Relaxed structures: Fm-3m RbF(100) on Pnma LaScO3(001)

6 cells of RbF(100) on 2 of LaScO3(001), with [011] along [010]; the film is strained by +2.3% and −2.4% in the plane and +0.3% along its normal. The learned potential PET-MAD placed the film on the substrate, for up to three pairs of terminations. DFT then relaxed up to 6 Å on each side of the interface, with the rest of the substrate held and the rest of the film rigid, and the same atoms of each slab alone.

The interface (42 F, 28 La, 84 O, 42 Rb and 28 Sc atoms), relaxed in r2SCAN+rVV10:
224
Lattice="0 8.0829 0 -11.5723 0 0 0 0 51.84" pbc="T T F"
O -9.545 0.126 6.796
O -3.759 0.126 6.796
O -9.547 3.919 6.793
O -3.761 3.919 6.793
O -11.462 6.065 7.237
O -5.676 6.065 7.237
La -8.811 6.067 7.535
La -3.025 6.067 7.535
La -8.523 2.028 7.609
La -2.736 2.028 7.609
Sc -11.372 4.091 7.693
Sc -5.586 4.091 7.693
Sc -11.371 8.038 7.694
Sc -5.585 8.038 7.694
O -6.038 2.023 7.835
O -0.251 2.023 7.835
O -7.451 4.442 8.802
O -1.665 4.442 8.802
O -7.448 7.679 8.805
O -1.662 7.679 8.805
O -10.45 4.363 9.428
O -4.664 4.363 9.428
O -10.447 7.756 9.425
O -4.661 7.756 9.425
O -8.9 2.022 9.905
O -3.114 2.022 9.905
La -6.064 6.062 10.379
La -0.278 6.062 10.379
La -11.32 2.023 10.529
La -5.534 2.023 10.529
Sc -8.655 4.045 10.465
Sc -2.869 4.045 10.465
Sc -8.655 8.081 10.465
Sc -2.868 8.081 10.465
O -8.474 6.063 11.024
O -2.688 6.063 11.024
O -6.979 0.462 11.639
O -1.192 0.462 11.639
O -6.979 3.58 11.639
O -1.193 3.58 11.639
O -9.86 0.427 12.139
O -4.073 0.427 12.139
O -9.86 3.614 12.139
O -4.073 3.614 12.139
O -11.384 6.062 12.732
O -5.598 6.062 12.732
La -8.425 2.021 13.234
La -2.639 2.021 13.234
Sc -5.786 0 13.296
Sc 0 0 13.296
Sc -5.786 4.041 13.296
Sc 0 4.041 13.296
La -8.933 6.062 13.358
La -3.147 6.062 13.358
O -5.974 2.021 13.86
O -0.188 2.021 13.86
O -7.499 4.469 14.453
O -1.713 4.469 14.453
O -7.499 7.655 14.453
O -1.713 7.655 14.453
O -10.392 4.469 14.975
O -4.606 4.469 14.975
O -10.392 7.655 14.975
O -4.606 7.655 14.975
O -8.867 2.021 15.568
O -3.081 2.021 15.568
Sc -8.679 0 16.132
Sc -2.893 0 16.132
Sc -8.679 4.041 16.132
Sc -2.893 4.041 16.132
La -6.04 6.062 16.07
La -0.254 6.062 16.07
La -11.319 2.021 16.194
La -5.532 2.021 16.194
O -8.491 6.062 16.696
O -2.705 6.062 16.696
O -6.966 0.427 17.289
O -1.18 0.427 17.289
O -6.966 3.614 17.289
O -1.18 3.614 17.289
O -9.86 0.427 17.812
O -4.073 0.427 17.812
O -9.86 3.614 17.812
O -4.073 3.614 17.812
O -11.384 6.062 18.404
O -5.598 6.062 18.404
La -8.425 2.021 18.906
La -2.639 2.021 18.906
Sc -5.786 0 18.968
Sc 0 0 18.968
Sc -5.786 4.041 18.968
Sc 0 4.041 18.968
La -8.933 6.062 19.03
La -3.147 6.062 19.03
O -5.974 2.021 19.532
O -0.188 2.021 19.532
O -7.499 4.469 20.125
O -1.713 4.469 20.125
O -7.499 7.655 20.125
O -1.713 7.655 20.125
O -10.364 4.494 20.612
O -4.607 4.461 20.637
O -10.376 7.651 20.642
O -4.614 7.693 20.663
O -8.888 2.006 21.272
O -3.051 2.012 21.255
La -6.006 6.076 21.744
Sc -2.859 0.02 21.827
Sc -8.723 4.046 21.784
Sc -2.912 4.027 21.817
La -0.251 6.058 21.783
Sc -8.675 8.077 21.79
La -11.339 1.957 21.866
La -5.486 1.959 21.851
O -2.744 6.062 22.321
O -8.446 6.055 22.373
O -1.122 3.687 22.807
O -1.066 0.234 22.87
O -7.011 3.492 22.925
O -6.931 0.411 22.954
O -9.931 3.641 23.445
O -9.852 0.334 23.507
O -4.078 0.366 23.521
O -4.149 3.659 23.478
O -11.403 6 24.236
O -5.725 6.017 24.172
La -8.537 2.041 24.526
Sc -5.992 3.983 24.516
Sc -0.223 3.956 24.519
La -3.071 6.193 24.628
Sc -5.891 0.016 24.704
Sc -0.122 0.03 24.696
La -8.851 6.209 24.671
La -3.043 2.057 25.011
O -11.57 2.033 25.17
O -5.546 2.066 25.279
O -2.032 4.264 25.511
O -7.712 0.003 25.592
O -7.766 4.254 25.57
O -1.945 7.981 25.592
F -4.657 7.247 26.291
F -10.541 7.38 26.444
F -3.193 2.409 27.666
Rb -5.61 4.845 27.752
Rb -0.947 0.833 27.928
Rb -8.914 0.772 28.094
Rb -5.506 0.924 28.066
Rb -1.429 4.457 28.078
Rb -9.031 4.754 28.134
F -10.909 2.887 28.483
F -7.24 2.873 28.557
F -7.236 6.762 28.574
F -1.351 0.64 30.927
Rb -3.28 2.697 30.886
F -1.399 4.815 30.937
F -5.11 4.746 30.974
F -9.118 0.668 31.072
F -5.159 0.73 31.056
Rb -10.98 2.726 31.094
Rb -7.152 2.758 31.127
F -9.125 4.794 31.101
Rb -10.978 6.766 31.118
Rb -7.113 6.762 31.13
Rb -3.326 6.794 31.09
Rb -9.061 0.709 33.856
Rb -5.204 0.709 33.856
Rb -1.347 0.709 33.856
F -10.99 2.729 33.856
F -7.133 2.729 33.856
F -3.275 2.729 33.856
Rb -9.061 4.75 33.856
Rb -5.204 4.75 33.856
Rb -1.347 4.75 33.856
F -10.99 6.771 33.856
F -7.133 6.771 33.856
F -3.275 6.771 33.856
F -9.061 0.709 36.658
F -5.204 0.709 36.658
F -1.347 0.709 36.658
Rb -10.99 2.729 36.658
Rb -7.133 2.729 36.658
Rb -3.275 2.729 36.658
F -9.061 4.75 36.658
F -5.204 4.75 36.658
F -1.347 4.75 36.658
Rb -10.99 6.771 36.658
Rb -7.133 6.771 36.658
Rb -3.275 6.771 36.658
Rb -9.061 0.709 39.459
Rb -5.204 0.709 39.459
Rb -1.347 0.709 39.459
F -10.99 2.729 39.459
F -7.133 2.729 39.459
F -3.275 2.729 39.459
Rb -9.061 4.75 39.459
Rb -5.204 4.75 39.459
Rb -1.347 4.75 39.459
F -10.99 6.771 39.459
F -7.133 6.771 39.459
F -3.275 6.771 39.459
F -9.061 0.712 42.289
F -5.204 0.712 42.289
F -1.346 0.712 42.289
Rb -10.98 2.737 42.258
Rb -7.123 2.737 42.258
Rb -3.265 2.737 42.258
F -9.061 4.754 42.289
F -5.204 4.754 42.289
F -1.346 4.754 42.289
Rb -10.98 6.779 42.258
Rb -7.123 6.779 42.258
Rb -3.265 6.779 42.258
F -10.991 2.727 45.011
F -7.133 2.727 45.011
F -3.276 2.727 45.011
F -10.991 6.769 45.011
F -7.133 6.769 45.011
F -3.276 6.769 45.011
Rb -9.061 0.709 45.066
Rb -5.204 0.709 45.066
Rb -1.347 0.709 45.066
Rb -9.061 4.75 45.066
Rb -5.204 4.75 45.066
Rb -1.347 4.75 45.066

The strained slab of Fm-3m RbF(100) alone (42 F and 42 Rb atoms), relaxed in r2SCAN+rVV10:
84
Lattice="0 8.0829 0 -11.5723 0 0 0 0 30.24" pbc="T T F"
Rb -9.044 0.685 6.711
Rb -5.187 0.685 6.711
Rb -1.329 0.685 6.711
Rb -9.044 4.727 6.711
Rb -5.187 4.727 6.711
Rb -1.329 4.727 6.711
F -10.973 2.706 6.766
F -7.116 2.706 6.766
F -3.258 2.706 6.766
F -10.973 6.747 6.766
F -7.116 6.747 6.766
F -3.258 6.747 6.766
F -9.045 0.686 9.494
F -5.187 0.686 9.494
F -1.33 0.686 9.494
Rb -10.973 2.706 9.524
Rb -7.115 2.706 9.524
Rb -3.258 2.706 9.524
F -9.045 4.728 9.494
F -5.187 4.728 9.494
F -1.33 4.728 9.494
Rb -10.973 6.747 9.524
Rb -7.115 6.747 9.524
Rb -3.258 6.747 9.524
Rb -9.043 0.684 12.32
Rb -5.186 0.684 12.32
Rb -1.329 0.684 12.32
F -10.972 2.705 12.32
F -7.115 2.705 12.32
F -3.257 2.705 12.32
Rb -9.043 4.726 12.32
Rb -5.186 4.726 12.32
Rb -1.329 4.726 12.32
F -10.972 6.747 12.32
F -7.115 6.747 12.32
F -3.257 6.747 12.32
F -9.043 0.684 15.122
F -5.186 0.684 15.122
F -1.329 0.684 15.122
Rb -10.972 2.705 15.122
Rb -7.115 2.705 15.122
Rb -3.257 2.705 15.122
F -9.043 4.726 15.122
F -5.186 4.726 15.122
F -1.329 4.726 15.122
Rb -10.972 6.747 15.122
Rb -7.115 6.747 15.122
Rb -3.257 6.747 15.122
Rb -9.043 0.684 17.923
Rb -5.186 0.684 17.923
Rb -1.329 0.684 17.923
F -10.972 2.705 17.923
F -7.115 2.705 17.923
F -3.257 2.705 17.923
Rb -9.043 4.726 17.923
Rb -5.186 4.726 17.923
Rb -1.329 4.726 17.923
F -10.972 6.747 17.923
F -7.115 6.747 17.923
F -3.257 6.747 17.923
Rb -10.962 2.713 20.722
Rb -7.105 2.713 20.722
Rb -3.247 2.713 20.722
Rb -10.962 6.755 20.722
Rb -7.105 6.755 20.722
Rb -3.247 6.755 20.722
F -9.043 0.688 20.752
F -5.186 0.688 20.752
F -1.328 0.688 20.752
F -9.043 4.729 20.752
F -5.186 4.729 20.752
F -1.328 4.729 20.752
Rb -9.043 0.684 23.53
Rb -5.186 0.684 23.53
Rb -1.329 0.684 23.53
F -10.973 2.703 23.475
F -7.115 2.703 23.475
F -3.258 2.703 23.475
Rb -9.043 4.726 23.53
Rb -5.186 4.726 23.53
Rb -1.329 4.726 23.53
F -10.973 6.744 23.475
F -7.115 6.744 23.475
F -3.258 6.744 23.475

The interface (42 F, 28 La, 84 O, 42 Rb and 28 Sc atoms), relaxed in r2SCAN+rVV10:
224
Lattice="0 8.0829 0 -11.5723 0 0 0 0 51.84" pbc="T T F"
O -7.937 0.083 6.714
O -2.151 0.083 6.714
O -9.595 3.937 6.782
O -3.809 3.937 6.782
O -11.326 6.12 7.225
O -5.54 6.12 7.225
La -8.882 6.165 7.625
La -3.096 6.165 7.625
La -8.536 2.162 7.673
La -2.749 2.162 7.673
Sc -11.382 4.121 7.7
Sc -5.595 4.121 7.7
Sc -6.123 8.001 7.672
Sc -0.337 8.001 7.672
O -5.979 2.027 7.954
O -0.193 2.027 7.954
O -7.498 4.418 8.748
O -1.712 4.418 8.748
O -7.289 7.495 9.157
O -1.502 7.495 9.157
O -10.257 7.734 9.198
O -4.471 7.734 9.198
O -10.463 4.314 9.456
O -4.676 4.314 9.456
O -8.846 2.021 9.984
O -3.06 2.021 9.984
La -11.323 2.026 10.537
La -5.537 2.026 10.537
Sc -8.645 4.052 10.521
Sc -2.858 4.052 10.521
La -5.962 6.052 10.459
La -0.176 6.052 10.459
Sc -8.673 8.072 10.543
Sc -2.887 8.072 10.543
O -8.525 6.041 11.104
O -2.739 6.041 11.104
O -6.984 0.496 11.732
O -1.198 0.496 11.732
O -6.945 3.619 11.652
O -1.159 3.619 11.652
O -9.86 0.427 12.194
O -4.073 0.427 12.194
O -9.86 3.614 12.194
O -4.073 3.614 12.194
O -11.384 6.062 12.787
O -5.598 6.062 12.787
La -8.425 2.021 13.289
La -2.639 2.021 13.289
Sc -5.786 0 13.351
Sc 0 0 13.351
Sc -5.786 4.041 13.351
Sc 0 4.041 13.351
La -8.933 6.062 13.413
La -3.147 6.062 13.413
O -5.974 2.021 13.915
O -0.188 2.021 13.915
O -7.499 4.469 14.508
O -1.713 4.469 14.508
O -7.499 7.655 14.508
O -1.713 7.655 14.508
O -10.392 4.469 15.03
O -4.606 4.469 15.03
O -10.392 7.655 15.03
O -4.606 7.655 15.03
O -8.867 2.021 15.623
O -3.081 2.021 15.623
La -6.04 6.062 16.125
La -0.254 6.062 16.125
Sc -8.679 0 16.187
Sc -2.893 0 16.187
La -11.319 2.021 16.249
La -5.532 2.021 16.249
Sc -8.679 4.041 16.187
Sc -2.893 4.041 16.187
O -8.491 6.062 16.751
O -2.705 6.062 16.751
O -6.966 0.427 17.344
O -1.18 0.427 17.344
O -6.966 3.614 17.344
O -1.18 3.614 17.344
O -9.86 0.427 17.867
O -4.073 0.427 17.867
O -9.86 3.614 17.867
O -4.073 3.614 17.867
O -11.384 6.062 18.459
O -5.598 6.062 18.459
Sc -5.786 0 19.023
Sc 0 0 19.023
La -8.425 2.021 18.961
La -2.639 2.021 18.961
Sc -5.786 4.041 19.023
Sc 0 4.041 19.023
La -8.933 6.062 19.086
La -3.147 6.062 19.086
O -5.974 2.021 19.587
O -0.188 2.021 19.587
O -7.499 4.469 20.18
O -1.713 4.469 20.18
O -7.499 7.655 20.18
O -1.713 7.655 20.18
O -10.408 4.439 20.73
O -4.644 4.431 20.745
O -10.364 7.599 20.658
O -4.617 7.634 20.674
O -8.791 2.039 21.281
O -3.025 2.048 21.272
Sc -2.868 0.031 21.844
La -6.034 6.053 21.827
Sc -8.697 8.08 21.835
La -5.572 2.01 21.88
La -11.416 2.075 21.911
Sc -8.714 4.03 21.854
Sc -2.901 4.019 21.877
La -0.276 6.059 21.853
O -2.783 6.067 22.345
O -8.524 6.054 22.461
O -6.916 3.685 22.939
O -1.113 3.794 22.953
O -1.218 0.286 23.079
O -7.058 0.373 23.191
O -10.022 0.675 23.238
O -4.218 0.593 23.26
O -9.855 3.633 23.648
O -4.048 3.69 23.67
O -11.498 6.108 24.316
O -5.599 6.037 24.381
Sc -11.284 0.099 24.61
Sc -5.459 0.056 24.643
Sc -5.944 3.963 24.625
La -8.421 1.904 24.688
La -2.995 5.931 24.663
Sc -0.166 3.939 24.785
La -8.95 5.79 24.809
La -2.839 1.989 25.009
O -0.42 1.897 25.236
O -5.872 1.959 25.216
O -7.671 4.075 25.662
O -1.968 4.204 25.67
O -3.691 7.887 25.734
O -9.475 7.972 25.687
F -10.542 4.567 26.402
F -3.129 2.067 27.557
Rb -1.406 0.002 28.045
Rb -5.221 3.904 28.125
Rb -1.165 3.852 28.236
Rb -5.082 7.926 28.219
Rb -8.818 3.734 28.302
F -3.103 5.898 28.415
F -7.098 5.971 28.449
Rb -8.934 8.009 28.396
F -7.007 1.784 28.515
F -10.935 1.776 28.603
F -1.265 7.916 30.988
Rb -3.159 1.889 31.089
F -5.096 3.834 31.057
F -1.242 3.906 31.143
F -9.005 3.953 31.142
Rb -6.988 5.915 31.131
Rb -3.21 5.898 31.089
F -5.054 7.987 31.128
Rb -10.894 1.862 31.204
Rb -7.053 1.856 31.176
Rb -10.926 5.912 31.225
F -9.008 7.862 31.201
F -10.894 1.87 33.938
F -7.037 1.87 33.938
F -3.18 1.87 33.938
Rb -8.966 3.89 33.938
Rb -5.108 3.89 33.938
Rb -1.251 3.89 33.938
F -10.894 5.911 33.938
F -7.037 5.911 33.938
F -3.18 5.911 33.938
Rb -8.966 7.932 33.938
Rb -5.108 7.932 33.938
Rb -1.251 7.932 33.938
Rb -10.894 1.87 36.74
Rb -7.037 1.87 36.74
Rb -3.18 1.87 36.74
F -8.966 3.89 36.74
F -5.108 3.89 36.74
F -1.251 3.89 36.74
Rb -10.894 5.911 36.74
Rb -7.037 5.911 36.74
Rb -3.18 5.911 36.74
F -8.966 7.932 36.74
F -5.108 7.932 36.74
F -1.251 7.932 36.74
F -10.894 1.87 39.542
F -7.037 1.87 39.542
F -3.18 1.87 39.542
Rb -8.966 3.89 39.542
Rb -5.108 3.89 39.542
Rb -1.251 3.89 39.542
F -10.894 5.911 39.542
F -7.037 5.911 39.542
F -3.18 5.911 39.542
Rb -8.966 7.932 39.542
Rb -5.108 7.932 39.542
Rb -1.251 7.932 39.542
Rb -10.885 1.878 42.34
Rb -7.027 1.878 42.34
Rb -3.17 1.878 42.34
Rb -10.885 5.919 42.34
Rb -7.027 5.919 42.34
Rb -3.17 5.919 42.34
F -8.965 3.894 42.371
F -5.108 3.894 42.371
F -1.25 3.894 42.371
F -8.965 7.935 42.371
F -5.108 7.935 42.371
F -1.25 7.935 42.371
F -10.895 1.868 45.093
F -7.037 1.868 45.093
F -3.18 1.868 45.093
Rb -8.966 3.89 45.148
Rb -5.108 3.89 45.148
Rb -1.251 3.89 45.148
F -10.895 5.909 45.093
F -7.037 5.909 45.093
F -3.18 5.909 45.093
Rb -8.966 7.932 45.148
Rb -5.108 7.932 45.148
Rb -1.251 7.932 45.148
